Relaxed structures from a DFT study of a free-standing (0001) film of 8 cation layers cut from α (corundum, R-3c) Al2O3; indexed on a 4.8 × 4.8 × 13.0 Å cell, with 1 × (3 O replaced by 2 N) on each face per 20 Å² cell

They can include metastable forms, forms that only their symmetry keeps from distorting, and reference structures, such as a clean host or a free molecule. Many lattices were held, and may come from another functional. Learned potentials proposed many of the starting structures, and made any amorphous part.

A film (16 Al, 4 N and 18 O atoms), relaxed in r2SCAN+rVV10:
38
Lattice="4.7496 0 0 2.3748 4.1133 0 0 0 29.6" pbc="T T F"
O 3.312 2.51 7.018
O 5.548 4.036 7.178
Al 2.509 3.994 7.306
Al 4.739 2.776 8.208
N 0.825 1.143 8.386
Al 2.662 1.285 8.429
N 3.383 2.584 9.534
O 5.53 3.87 9.583
Al 2.399 3.936 10.327
Al 4.673 2.782 10.909
O 1.431 0.045 11.68
O 4.058 1.228 11.702
O 6.362 2.81 11.701
Al 2.385 1.375 12.528
Al 4.743 0.018 13.009
O 3.095 0.116 13.849
O 3.108 2.641 13.838
O 0.921 1.372 13.87
Al 4.749 2.747 14.696
Al 2.366 1.377 15.173
O 4.016 1.49 16.015
O 6.197 2.753 16.006
O 4.017 4.008 16.016
Al 4.744 0.005 16.834
Al 4.74 2.75 17.346
O 3.279 0.012 18.168
O 5.488 1.298 18.202
O 3.077 2.857 18.164
Al 2.407 1.393 19.101
Al 4.708 0.013 19.415
O 1.546 0.067 20.307
N 3.77 1.316 20.496
N 1.709 2.789 20.671
Al 4.693 2.715 21.236
Al 2.036 1.232 21.626
Al 4.259 0.136 21.886
O 5.274 1.36 22.56
O 5.056 3.986 22.582

A film (16 Al, 4 N and 18 O atoms), relaxed in r2SCAN+rVV10:
38
Lattice="4.7496 0 0 2.3748 4.1133 0 0 0 29.8" pbc="T T F"
O 3.906 3.048 6.98
O 1.408 1.608 7.273
Al 2.349 2.965 7.782
Al 4.593 1.827 8.193
Al 2.009 0.256 8.253
N 3.778 0.193 8.541
N 3.617 2.996 9.368
O 0.947 1.509 9.667
Al 0.128 0.004 10.325
Al 4.748 2.654 10.849
O 3.998 1.212 11.628
O 6.412 2.888 11.627
O 3.876 4.077 11.729
Al 2.376 1.368 12.491
Al 2.38 4.104 12.981
O 3.119 0.109 13.84
O 0.914 1.382 13.804
O 3.1 2.615 13.814
Al 4.749 2.743 14.663
Al 2.379 1.364 15.137
O 4.028 1.491 15.986
O 6.213 2.724 15.996
O 4.009 3.997 15.96
Al 4.747 0.003 16.819
Al 4.752 2.739 17.309
O 3.251 0.029 18.071
O 0.716 1.218 18.172
O 3.129 2.894 18.172
Al 2.379 1.452 18.951
Al 7 4.103 19.475
O 6.18 2.597 20.134
N 3.51 1.11 20.432
N 3.35 3.913 21.259
Al 5.118 3.85 21.547
Al 2.534 2.279 21.607
Al 4.778 1.141 22.019
O 5.719 2.497 22.527
O 3.221 1.058 22.82

A bulk crystal (Al2O3), relaxed in r2SCAN+rVV10 with the lattice free:
{"group": "C2/m", "cell": {"a": 11.771, "b": 2.904, "c": 5.61, "beta": 104.04}, "sites": [["Al", "4i", 0.0907, 0, 0.7959], ["Al", "4i", 0.1582, 0.5, 0.3172], ["O", "4i", 0.0047, 0.5, 0.7431], ["O", "4i", 0.1615, 0, 0.109], ["O", "4i", 0.1733, 0, 0.5662]]}
